Relaxed structures from a DFT study of an O vacancy near the interface of amorphous Al2O3 on amorphous In3GaZn2O8

They can include metastable forms and reference structures, such as a clean host or a free molecule. Learned potentials proposed many of the starting structures, and made any amorphous part.

A reaction's end (Al52Ga10HIn30O157Zn20, charge +1), relaxed in r2SCAN:
270
Lattice="11 0 0 0 11 0 0 0 26.1985" pbc="T T T"
O 0.352 10.207 0.161
In 8.299 3.501 0.3
O 7.516 9.427 0.257
In 2.503 3.657 0.631
O 5.557 7.042 0.567
Zn 3.511 0.387 0.735
Zn 6.821 0.162 0.798
In 3.428 7.221 0.948
O 9.184 5.204 1.03
Ga 5.753 5.182 1.066
In 9.38 9.23 1.131
O 5.969 3.164 1.162
O 1.376 7.938 1.151
In 10.942 6.327 1.322
O 3.843 5.157 1.466
Zn 10.993 2.345 1.58
O 9.137 2.245 1.683
H 3.101 10.044 1.653
O 3.372 1.993 1.86
Zn 1.374 9.867 1.928
O 9.405 7.539 2.414
O 5.773 10.98 2.441
O 1.294 3.491 2.456
O 0.858 0.748 2.581
O 8.855 10.56 2.632
In 5.35 2.022 2.786
O 6.451 5.615 2.808
Zn 8.421 5.676 2.757
O 3.773 7.652 2.91
Ga 2.27 1.748 3.404
Zn 4.18 5.005 3.415
Zn 8.865 2.682 3.527
O 0.589 6.47 3.483
Ga 10.353 0.058 3.597
O 0.274 9.408 3.616
In 4.304 9.559 3.596
O 7.169 1.885 3.924
O 9.451 4.467 4.002
Ga 10.223 7.708 4.114
O 3.48 0.423 4.223
O 4.738 3.387 4.201
Zn 2.358 7.142 4.175
In 7.283 10.658 4.21
In 0.671 4.43 4.258
O 6.147 8.9 4.262
O 10.064 1.51 4.626
In 6.468 6.881 4.647
O 2.76 5.319 4.736
O 1.8 2.612 4.977
O 8.582 7.097 5.009
O 2.976 8.699 5.219
Zn 1.219 9.47 5.378
In 6.314 2.824 5.633
O 8.889 10.153 5.587
O 6.878 4.961 5.687
O 10.885 8.061 5.867
Zn 4.241 0.541 6.029
O 6.291 0.478 5.971
In 9.001 4.934 6.072
O 0.185 4.873 6.24
In 3.092 3.952 6.252
O 5.13 6.876 6.262
In 9.223 1.027 6.512
Zn 1.202 1.601 6.564
O 4.486 2.406 6.622
O 8.137 2.914 6.738
In 8.927 8.385 6.871
O 1.115 10.66 6.851
Zn 0.425 6.563 7.075
In 3.904 8.25 7.121
Zn 5.869 5.439 7.32
O 10.623 2.063 7.519
O 9.399 6.378 7.647
O 4.272 10.309 7.588
O 2.12 2.857 7.787
O 1.802 7.761 7.866
O 7.162 8.713 7.938
In 6.422 10.748 7.982
O 4.159 4.737 8.086
Ga 0.942 9.468 8.218
O 8.366 0.524 8.385
In 4.001 2.543 8.713
O 10.185 9.108 8.759
O 5.953 1.703 8.903
In 7.786 2.758 8.851
O 6.834 4.806 8.916
In 0.385 3.014 9.155
O 4.378 8.031 9.228
Zn 8.645 5.581 9.258
O 9.437 3.835 9.722
Zn 2.29 7.5 9.817
O 1.817 9.646 9.838
In 6.568 8.152 9.881
In 3.958 10.107 9.861
O 3.267 1.072 10.014
In 4.824 5.205 10.063
In 9.248 0.069 10.2
O 6.087 10.195 10.154
Ga 10.165 8.036 10.331
O 10.86 1.31 10.376
O 1.85 3.743 10.415
O 8.507 7.193 10.392
O 0.539 6.893 10.611
Zn 1.507 0.424 10.681
O 4.638 3.248 10.722
Zn 5.952 1.628 10.916
O 7.948 1.663 10.879
O 3.212 6.315 11.065
O 6.019 6.507 11.147
O 9.857 9.502 11.505
Ga 3.011 2.749 11.583
In 9.209 2.957 11.871
In 1.435 5.312 11.855
O 3.726 9.542 12.002
Zn 7.868 6.394 12.136
O 2.098 1.297 12.332
In 4.49 7.491 12.298
O 10.839 4.004 12.416
O 7.929 4.535 12.586
O 5.296 1.24 12.681
O 6.242 8.586 12.678
Zn 5.505 10.356 12.8
O 2.901 4.082 12.861
O 9.997 1.397 13.293
Ga 9.913 8.965 13.293
O 8.694 7.567 13.49
Ga 0.817 1.447 13.599
In 2.449 9.481 13.643
O 0.618 8.386 13.725
O 0.907 5.664 14.024
O 3.396 7.544 14.008
Al 10.94 4.231 14.142
Ga 5.876 2.066 14.194
O 5.669 3.911 14.249
Al 7.517 4.227 14.277
Zn 3.842 4.518 14.368
O 7.688 2.421 14.457
In 7.124 8.514 14.577
O 1.294 10.958 14.577
O 0.896 2.885 14.744
O 6.336 10.463 14.669
O 9.394 9.928 14.813
Al 0.741 7.098 14.943
O 9.42 4.512 14.997
In 9.126 1.086 15.212
O 7.26 5.719 15.349
O 3.046 9.402 15.727
O 5.225 1.587 15.92
O 4.032 5.779 15.909
Al 8.957 5.974 15.937
O 10.194 7.26 15.851
Al 3.626 7.651 15.851
O 5.604 7.696 15.947
O 1.904 6.901 16.226
Al 6.124 0.078 16.28
O 2.975 3.537 16.295
Al 9.75 8.964 16.299
Al 1.792 10.536 16.267
Al 5.755 5.867 16.391
Al 1.195 2.657 16.499
O 8.065 8.48 16.625
O 10.359 2.077 16.715
Al 2.356 5.207 16.695
O 7.804 0.412 16.794
O 2.014 1.154 16.893
Al 4.518 2.886 16.945
O 0.26 9.731 16.948
O 0.613 4.325 17.071
O 5.716 4.196 17.232
Al 9.754 3.596 17.43
O 5.481 9.871 17.398
O 8.867 5.175 17.517
Al 6.521 8.298 17.485
O 8.017 2.9 17.854
O 3.836 7.775 17.863
O 6.607 6.426 17.973
Al 7.251 4.479 18.118
O 2.56 10.274 18.234
Al 7.891 1.24 18.348
Al 4.064 9.431 18.335
O 4.176 2.039 18.44
O 2.518 5.327 18.453
Al 2.509 1.152 18.711
Al 0.805 9.639 18.683
O 1.402 2.597 18.841
Al 2.683 6.989 18.936
Al 1.078 4.399 19.087
O 6.449 0.623 19.193
O 10.156 3.523 19.239
O 1.299 8.02 19.182
O 6.812 8.58 19.246
O 10.127 9.112 19.302
O 9.293 0.909 19.388
O 0.005 5.771 19.505
O 0.752 0.234 19.576
Al 10.854 1.881 19.552
Al 7.198 6.852 19.686
Al 5.031 1.562 19.941
O 7.487 4.762 19.886
Al 10.64 7.465 19.942
Al 9.408 5.067 20.041
O 8.896 6.841 20.094
O 4.514 9.398 20.137
Al 6.36 10.028 20.291
Al 9.447 10.379 20.277
O 3.33 0.898 20.402
O 3.416 6.817 20.53
O 5.862 2.874 20.927
O 1.805 4.356 20.91
O 5.907 6.426 20.853
O 7.944 10.225 21.101
O 0.392 1.946 21.302
Al 6.094 4.681 21.284
Al 4.802 7.803 21.259
O 5.534 0.391 21.417
Al 0.913 0.23 21.46
Al 3.757 10.493 21.488
Al 2.936 5.529 21.62
O 2.036 9.864 21.563
O 0.138 7.45 21.66
O 9.768 4.702 21.769
O 10.378 10.434 21.754
O 6.143 8.784 21.973
Al 1.355 3.132 22.098
Al 6.394 1.749 22.244
O 4.344 4.597 22.19
Al 1.69 8.192 22.391
Al 0.169 5.793 22.582
O 3.621 8.332 22.558
O 8.089 2.162 22.709
Al 7.551 9.502 22.655
O 7.14 4.795 22.802
O 1.942 6.367 22.806
Al 8.694 3.884 22.915
O 2.765 2.416 22.952
O 3.932 10.902 23.324
O 0.968 0.463 23.445
O 0.73 4.115 23.369
Al 10.441 10.018 23.441
Al 4.104 3.428 23.506
O 8.988 8.873 23.492
O 5.537 2.379 23.68
O 7.009 10.957 23.653
Al 2.617 0.898 23.858
O 0.74 8.849 23.875
O 10.216 6.007 24.064
O 5.004 6.422 24.056
Al 8.288 1.188 24.225
Al 6.539 5.709 24.223
Al 4.128 7.883 24.164
Al 5.352 10.736 24.368
Al 9.297 7.398 24.491
O 9.768 0.317 24.559
O 9.279 3.588 24.569
O 7.585 7.044 24.83
O 5.357 9.039 24.838
Al 10.963 4.191 24.944
Al 0.456 0.77 25.307
O 3.969 3.414 25.29
O 2.806 8.062 25.318
O 2.288 0.811 25.543
O 6.538 4.526 25.544
O 7.402 1.745 25.645
Al 5.652 2.601 25.593
Al 1.019 8.559 25.631
O 5.13 0.728 25.834
O 0.363 2.506 25.815
Al 6.535 8.127 25.818
O 10.241 7.887 25.91
O 0.995 5.053 26.166

A reaction's end (Al52Ga10HIn30O157Zn20, charge +1), relaxed in r2SCAN:
270
Lattice="11 0 0 0 11 0 0 0 26.1985" pbc="T T T"
O 7.54 9.462 0.299
O 0.375 10.023 0.317
In 8.265 3.496 0.386
In 2.547 3.695 0.644
O 5.51 7.149 0.621
Zn 6.95 0.24 0.826
Zn 3.654 0.336 0.897
O 1.429 7.506 0.924
O 9.179 5.186 1.02
Ga 5.764 5.213 1.069
In 3.474 7.244 1.118
O 5.995 3.177 1.165
In 9.382 9.118 1.167
O 3.878 5.142 1.423
In 0.079 5.939 1.434
Zn 0.055 2.389 1.637
O 9.192 2.223 1.704
O 3.264 2.042 1.914
Zn 1.588 9.949 2.021
O 5.716 0.116 2.334
O 1.026 3.962 2.28
O 9.463 7.459 2.405
O 0.859 0.815 2.621
O 8.8 10.538 2.61
In 5.317 2.123 2.81
O 6.504 5.654 2.76
Zn 8.439 5.718 2.753
O 3.891 7.248 3.148
In 4.124 9.521 3.4
Ga 2.334 1.599 3.519
Zn 8.853 2.706 3.536
Zn 4.144 5.189 3.471
Ga 10.293 0.061 3.563
O 0.588 6.506 3.576
O 0.261 9.434 3.559
O 7.139 1.926 3.928
O 9.426 4.492 4.018
Ga 10.203 7.72 4.108
O 6.005 8.968 4.119
O 4.71 3.52 4.198
In 7.2 10.678 4.182
O 3.582 0.454 4.277
In 0.638 4.443 4.332
Zn 2.302 7.132 4.337
O 10.038 1.51 4.613
In 6.391 6.955 4.577
O 2.658 5.299 4.841
O 1.752 2.62 4.919
O 8.513 7.166 4.985
O 2.933 8.756 5.193
Zn 1.159 9.499 5.354
O 8.849 10.17 5.541
In 6.301 2.89 5.628
O 6.836 5.018 5.665
O 10.843 8.093 5.866
O 6.341 0.5 6.003
Zn 4.307 0.521 6.06
In 8.94 4.99 6.072
In 3.111 3.932 6.259
O 0.1 4.871 6.305
O 5.12 6.939 6.251
In 9.157 1.05 6.483
Zn 1.161 1.603 6.543
O 4.503 2.407 6.616
O 8.114 2.959 6.736
In 8.882 8.423 6.846
O 1.118 10.67 6.839
Zn 0.376 6.585 7.083
In 3.877 8.294 7.105
Zn 5.847 5.496 7.308
O 10.591 2.047 7.506
O 9.349 6.438 7.643
O 4.279 10.326 7.613
O 2.113 2.831 7.761
O 1.778 7.78 7.848
O 7.143 8.735 7.952
In 6.423 10.763 8.017
O 4.155 4.738 8.08
Ga 0.923 9.486 8.21
O 8.36 0.546 8.381
In 3.995 2.544 8.712
In 7.774 2.78 8.848
O 10.167 9.146 8.767
O 5.947 1.717 8.916
O 6.818 4.835 8.899
In 0.367 3.031 9.12
Zn 8.629 5.606 9.25
O 4.356 8.042 9.219
O 9.427 3.86 9.706
Zn 2.284 7.511 9.8
O 1.805 9.663 9.829
In 6.553 8.156 9.89
In 3.946 10.112 9.877
O 3.259 1.082 10.013
In 4.815 5.212 10.054
In 9.257 0.077 10.184
O 6.074 10.198 10.18
Ga 10.155 8.052 10.326
O 10.849 1.341 10.372
O 1.837 3.75 10.39
O 8.497 7.208 10.399
O 0.529 6.904 10.589
Zn 1.491 0.442 10.665
O 4.629 3.257 10.72
Zn 5.952 1.648 10.927
O 7.947 1.672 10.87
O 3.201 6.324 11.054
O 6.009 6.506 11.147
O 9.858 9.514 11.508
Ga 2.994 2.758 11.569
In 1.426 5.322 11.836
In 9.216 2.958 11.856
O 3.723 9.54 12.008
Zn 7.865 6.394 12.137
O 2.094 1.299 12.32
In 4.48 7.485 12.302
O 10.835 4.013 12.404
O 7.936 4.536 12.591
O 5.302 1.234 12.686
O 6.237 8.573 12.684
O 2.896 4.095 12.843
Zn 5.516 10.35 12.791
O 9.998 1.394 13.282
Ga 9.915 8.965 13.291
O 8.697 7.567 13.489
Ga 0.815 1.442 13.587
O 0.62 8.393 13.732
In 2.453 9.484 13.653
O 0.899 5.675 14.006
O 3.391 7.547 14.013
Al 10.944 4.235 14.13
Ga 5.881 2.055 14.2
O 5.67 3.901 14.249
Al 7.517 4.219 14.277
Zn 3.838 4.495 14.362
O 7.692 2.416 14.458
In 7.128 8.509 14.58
O 1.307 10.969 14.585
O 0.916 2.892 14.713
O 6.343 10.459 14.67
O 9.399 9.922 14.815
Al 0.744 7.098 14.943
O 9.435 4.501 15.014
In 9.128 1.074 15.199
O 7.271 5.708 15.352
O 3.045 9.395 15.744
O 5.234 1.574 15.927
O 4.036 5.771 15.903
Al 8.966 5.968 15.947
O 10.198 7.258 15.856
Al 3.624 7.641 15.855
O 5.605 7.688 15.946
O 1.905 6.886 16.227
Al 6.135 0.067 16.286
O 2.994 3.525 16.275
Al 9.752 8.963 16.305
Al 1.795 10.54 16.277
Al 5.758 5.856 16.384
Al 1.21 2.646 16.459
O 8.066 8.473 16.628
O 10.377 2.062 16.677
Al 2.368 5.193 16.693
O 7.819 0.397 16.791
O 2.032 1.159 16.9
Al 4.53 2.877 16.946
O 0.265 9.733 16.952
O 0.64 4.299 17.06
O 5.726 4.187 17.22
Al 9.772 3.577 17.399
O 5.483 9.86 17.402
O 8.886 5.165 17.529
Al 6.52 8.282 17.486
O 8.031 2.891 17.828
O 3.834 7.76 17.873
O 6.611 6.414 17.965
Al 7.257 4.465 18.107
O 2.563 10.283 18.246
Al 7.909 1.236 18.338
Al 4.057 9.42 18.327
O 4.197 2.053 18.455
O 2.537 5.304 18.45
Al 2.54 1.163 18.717
Al 0.808 9.633 18.689
O 1.421 2.575 18.884
Al 2.681 6.966 18.947
Al 1.097 4.375 19.085
O 6.457 0.632 19.168
O 10.179 3.499 19.199
O 1.31 8.016 19.184
O 6.793 8.559 19.25
O 10.128 9.098 19.295
O 9.3 0.903 19.389
O 0.031 5.761 19.471
O 0.735 0.2 19.613
Al 10.866 1.864 19.574
Al 7.199 6.827 19.683
O 7.483 4.757 19.873
Al 10.643 7.448 19.921
Al 5.061 1.581 19.965
Al 9.42 5.046 19.969
O 8.906 6.819 20.05
O 4.51 9.395 20.134
Al 6.361 10.042 20.251
Al 9.465 10.369 20.276
O 3.344 0.913 20.411
O 3.399 6.793 20.552
O 1.83 4.337 20.93
O 5.907 6.417 20.863
O 5.892 2.87 20.972
O 7.942 10.2 21.064
Al 4.799 7.801 21.234
O 0.401 1.91 21.327
Al 6.131 4.669 21.31
O 5.563 0.395 21.393
Al 0.91 0.199 21.498
Al 3.778 10.515 21.478
O 0.126 7.445 21.645
O 2.055 9.852 21.594
O 9.815 4.648 21.655
Al 2.925 5.524 21.675
O 10.367 10.414 21.784
O 6.11 8.787 22.012
Al 1.366 3.103 22.094
Al 6.505 1.717 22.281
O 4.347 4.6 22.25
Al 1.67 8.163 22.391
Al 0.084 5.762 22.548
O 3.599 8.274 22.552
Al 7.516 9.564 22.646
O 8.156 2.305 22.709
O 7.147 4.867 22.846
O 1.865 6.331 22.849
O 2.742 2.384 23.024
Al 8.801 4.104 23.007
O 0.637 4.051 23.344
O 3.982 10.892 23.306
O 1 0.41 23.496
Al 4.123 3.377 23.513
O 8.917 8.865 23.48
Al 10.379 9.956 23.458
O 7.066 0.097 23.569
O 5.561 2.344 23.689
O 9.775 5.881 23.792
Al 2.65 0.831 23.906
O 0.698 8.786 23.907
Al 4.243 8.001 24.123
Al 6.469 5.747 24.248
O 4.909 6.444 24.182
Al 8.504 1.437 24.256
Al 5.438 10.866 24.34
Al 9.162 7.355 24.445
O 9.81 0.263 24.627
O 9.356 3.316 24.623
O 5.439 9.144 24.805
O 7.476 7.085 24.875
Al 0.088 3.756 24.962
O 3.978 3.355 25.297
O 2.912 8.473 25.327
Al 0.538 0.521 25.381
H 2.989 9.449 25.421
O 2.398 0.377 25.579
Al 5.669 2.585 25.603
O 6.54 4.562 25.561
O 7.437 1.764 25.657
Al 0.848 8.412 25.669
O 5.149 0.768 25.84
O 10.144 7.804 25.832
O 0.551 2.247 25.866
Al 6.521 8.211 25.87
O 0.987 4.878 25.972

A reaction's end (Al52Ga10HIn30O157Zn20, charge +1), relaxed in HSE06:
270
Lattice="11 0 0 0 11 0 0 0 26.1985" pbc="T T T"
O 0.339 10.188 0.156
In 8.305 3.501 0.301
O 7.51 9.417 0.254
O 5.554 7.057 0.557
Zn 3.506 0.407 0.72
In 2.542 3.687 0.669
Zn 6.789 0.135 0.778
In 3.431 7.24 0.932
Ga 5.761 5.207 1.059
O 9.151 5.205 1.053
O 1.359 7.898 1.115
In 9.36 9.206 1.13
O 5.982 3.177 1.157
In 10.919 6.31 1.292
O 3.858 5.183 1.477
Zn 0.021 2.322 1.558
H 3.097 10.044 1.636
O 9.162 2.264 1.68
O 3.388 1.998 1.868
Zn 1.372 9.839 1.917
O 9.428 7.531 2.407
O 5.769 10.98 2.439
O 1.307 3.479 2.452
O 0.872 0.741 2.581
O 8.872 10.53 2.644
In 5.387 2.014 2.763
O 6.424 5.639 2.823
Zn 8.418 5.665 2.791
O 3.735 7.723 2.87
Ga 2.289 1.731 3.409
Zn 4.259 4.979 3.433
Zn 8.891 2.645 3.534
O 0.603 6.448 3.462
Ga 10.374 0.043 3.582
O 0.295 9.399 3.618
In 4.314 9.566 3.603
O 7.185 1.856 3.926
O 9.461 4.441 4.012
Ga 10.251 7.692 4.099
O 3.47 0.396 4.24
O 4.776 3.337 4.188
In 0.69 4.427 4.241
Zn 2.389 7.114 4.157
In 7.301 10.651 4.229
O 6.155 8.907 4.255
O 10.066 1.462 4.642
O 2.809 5.294 4.732
In 6.497 6.901 4.676
O 1.81 2.608 4.971
O 8.597 7.09 4.986
O 2.989 8.667 5.226
Zn 1.241 9.453 5.388
In 6.327 2.806 5.625
O 8.87 10.147 5.631
O 6.896 4.947 5.683
O 10.886 8.051 5.853
Zn 4.27 0.539 6.035
O 6.313 0.481 5.989
In 9.016 4.901 6.065
O 0.203 4.876 6.208
In 3.078 3.933 6.264
O 5.165 6.885 6.27
In 9.226 1.014 6.537
Zn 1.194 1.597 6.565
O 4.499 2.414 6.623
O 8.13 2.897 6.746
In 8.946 8.368 6.865
O 1.113 10.65 6.856
Zn 0.421 6.559 7.062
In 3.91 8.236 7.114
Zn 5.873 5.413 7.309
O 10.615 2.104 7.492
O 9.391 6.347 7.624
O 4.311 10.282 7.578
O 2.127 2.84 7.801
O 1.806 7.752 7.857
O 7.189 8.71 7.92
In 6.446 10.739 7.992
O 4.159 4.725 8.081
Ga 0.946 9.455 8.219
O 8.378 0.529 8.423
In 4.011 2.522 8.708
O 10.199 9.063 8.739
O 5.963 1.699 8.928
In 7.78 2.758 8.855
O 6.827 4.795 8.92
In 0.369 2.989 9.161
O 4.387 8.009 9.201
Zn 8.641 5.569 9.25
O 9.426 3.816 9.733
Zn 2.256 7.507 9.816
In 6.558 8.118 9.822
O 1.839 9.626 9.826
In 3.979 10.075 9.842
O 3.308 1.029 9.978
In 4.789 5.22 10.047
O 6.095 10.142 10.139
In 9.234 0.108 10.254
O 10.9 1.254 10.319
Ga 10.135 8.046 10.328
O 1.793 3.781 10.418
O 8.49 7.183 10.386
O 0.509 6.913 10.637
Zn 1.562 0.421 10.671
O 4.588 3.267 10.711
Zn 5.928 1.659 10.931
O 7.947 1.69 10.91
O 3.189 6.329 11.055
O 5.985 6.522 11.121
O 9.819 9.505 11.508
Ga 2.963 2.833 11.588
In 9.167 3.004 11.907
In 1.39 5.347 11.861
O 3.71 9.54 12.012
Zn 7.824 6.436 12.149
O 2.092 1.362 12.308
In 4.463 7.492 12.289
O 10.819 4.006 12.433
O 7.909 4.572 12.621
O 5.335 1.228 12.698
O 6.199 8.549 12.738
Zn 5.493 10.338 12.818
O 2.883 4.156 12.86
O 10.007 1.422 13.304
Ga 9.898 8.978 13.303
O 8.668 7.601 13.506
Ga 0.828 1.466 13.597
O 0.601 8.403 13.747
In 2.447 9.454 13.66
O 0.858 5.691 14.009
O 3.394 7.537 14.014
Ga 5.889 2.054 14.213
Al 10.931 4.237 14.156
O 5.662 3.895 14.272
Al 7.501 4.233 14.303
Zn 3.839 4.504 14.387
O 7.697 2.43 14.459
In 7.101 8.516 14.605
O 1.34 10.976 14.559
O 0.906 2.901 14.749
O 6.339 10.467 14.689
O 9.406 9.954 14.822
O 9.417 4.513 15.023
Al 0.722 7.105 14.955
In 9.131 1.102 15.215
O 7.256 5.713 15.377
O 3.035 9.39 15.736
O 5.237 1.588 15.937
O 4.031 5.78 15.928
O 10.178 7.269 15.863
Al 3.615 7.641 15.858
Al 8.953 5.974 15.954
O 5.601 7.691 15.967
O 1.895 6.884 16.221
Al 6.135 0.08 16.299
O 2.984 3.539 16.299
Al 9.743 8.978 16.298
Al 1.792 10.542 16.262
Al 5.749 5.868 16.415
Al 1.192 2.661 16.506
O 8.057 8.501 16.627
O 10.357 2.09 16.707
Al 2.359 5.204 16.71
O 7.811 0.431 16.798
O 2.009 1.157 16.895
O 0.261 9.736 16.941
Al 4.525 2.888 16.956
O 0.621 4.327 17.077
O 5.718 4.199 17.251
Al 9.758 3.602 17.435
O 5.482 9.87 17.407
O 8.874 5.18 17.535
Al 6.519 8.297 17.496
O 8.023 2.912 17.863
O 3.824 7.775 17.866
O 6.613 6.427 17.984
Al 7.256 4.487 18.127
O 2.559 10.28 18.23
Al 4.058 9.43 18.329
Al 7.895 1.253 18.351
O 4.174 2.041 18.445
O 2.514 5.329 18.463
Al 2.51 1.153 18.709
Al 0.805 9.641 18.675
O 1.402 2.597 18.838
Al 2.677 6.991 18.943
Al 1.074 4.399 19.09
O 6.45 0.633 19.188
O 10.166 3.527 19.24
O 1.297 8.024 19.178
O 6.802 8.574 19.253
O 10.129 9.114 19.292
O 9.299 0.914 19.381
O 0.007 5.773 19.507
O 0.75 0.233 19.572
Al 10.86 1.882 19.552
Al 7.199 6.848 19.696
Al 5.031 1.564 19.944
O 7.486 4.772 19.893
Al 10.642 7.468 19.938
Al 9.41 5.074 20.037
O 8.899 6.843 20.088
O 4.51 9.403 20.13
Al 6.355 10.032 20.286
Al 9.451 10.383 20.263
O 3.331 0.899 20.398
O 3.419 6.816 20.532
O 5.857 2.883 20.932
O 1.81 4.357 20.911
O 5.909 6.431 20.866
O 7.946 10.23 21.081
O 0.403 1.944 21.296
Al 6.092 4.686 21.296
Al 4.803 7.81 21.253
O 5.537 0.403 21.409
Al 0.911 0.227 21.454
Al 3.755 10.494 21.478
Al 2.934 5.533 21.624
O 2.036 9.865 21.561
O 0.141 7.454 21.65
O 10.376 10.434 21.741
O 9.767 4.701 21.76
O 6.137 8.807 21.959
Al 1.355 3.135 22.093
Al 6.395 1.759 22.246
O 4.339 4.602 22.208
Al 1.685 8.191 22.384
O 3.617 8.334 22.548
Al 0.159 5.798 22.58
Al 7.545 9.524 22.638
O 8.086 2.185 22.712
O 7.139 4.804 22.81
O 1.933 6.37 22.802
Al 8.7 3.907 22.924
O 2.757 2.422 22.962
O 3.932 10.912 23.306
O 0.963 0.456 23.429
O 0.721 4.114 23.362
Al 10.43 10.012 23.423
Al 4.099 3.427 23.515
O 8.972 8.883 23.473
O 7.009 10.979 23.635
O 5.531 2.381 23.683
Al 2.608 0.892 23.843
O 0.726 8.846 23.866
O 10.179 6.019 24.029
O 5.006 6.448 24.061
Al 8.294 1.208 24.218
Al 6.531 5.72 24.223
Al 4.126 7.905 24.156
Al 5.351 10.76 24.346
O 9.762 0.311 24.537
Al 9.284 7.408 24.468
O 9.284 3.581 24.574
O 7.575 7.057 24.815
O 5.355 9.064 24.824
Al 10.985 4.107 24.947
Al 0.454 0.733 25.287
O 3.97 3.415 25.3
O 2.806 8.074 25.31
O 2.282 0.773 25.521
O 6.538 4.543 25.548
O 7.405 1.756 25.639
Al 5.661 2.611 25.59
Al 1.003 8.552 25.619
O 5.136 0.736 25.823
O 0.35 2.455 25.794
Al 6.524 8.134 25.794
O 10.22 7.886 25.895
O 0.973 4.996 26.175
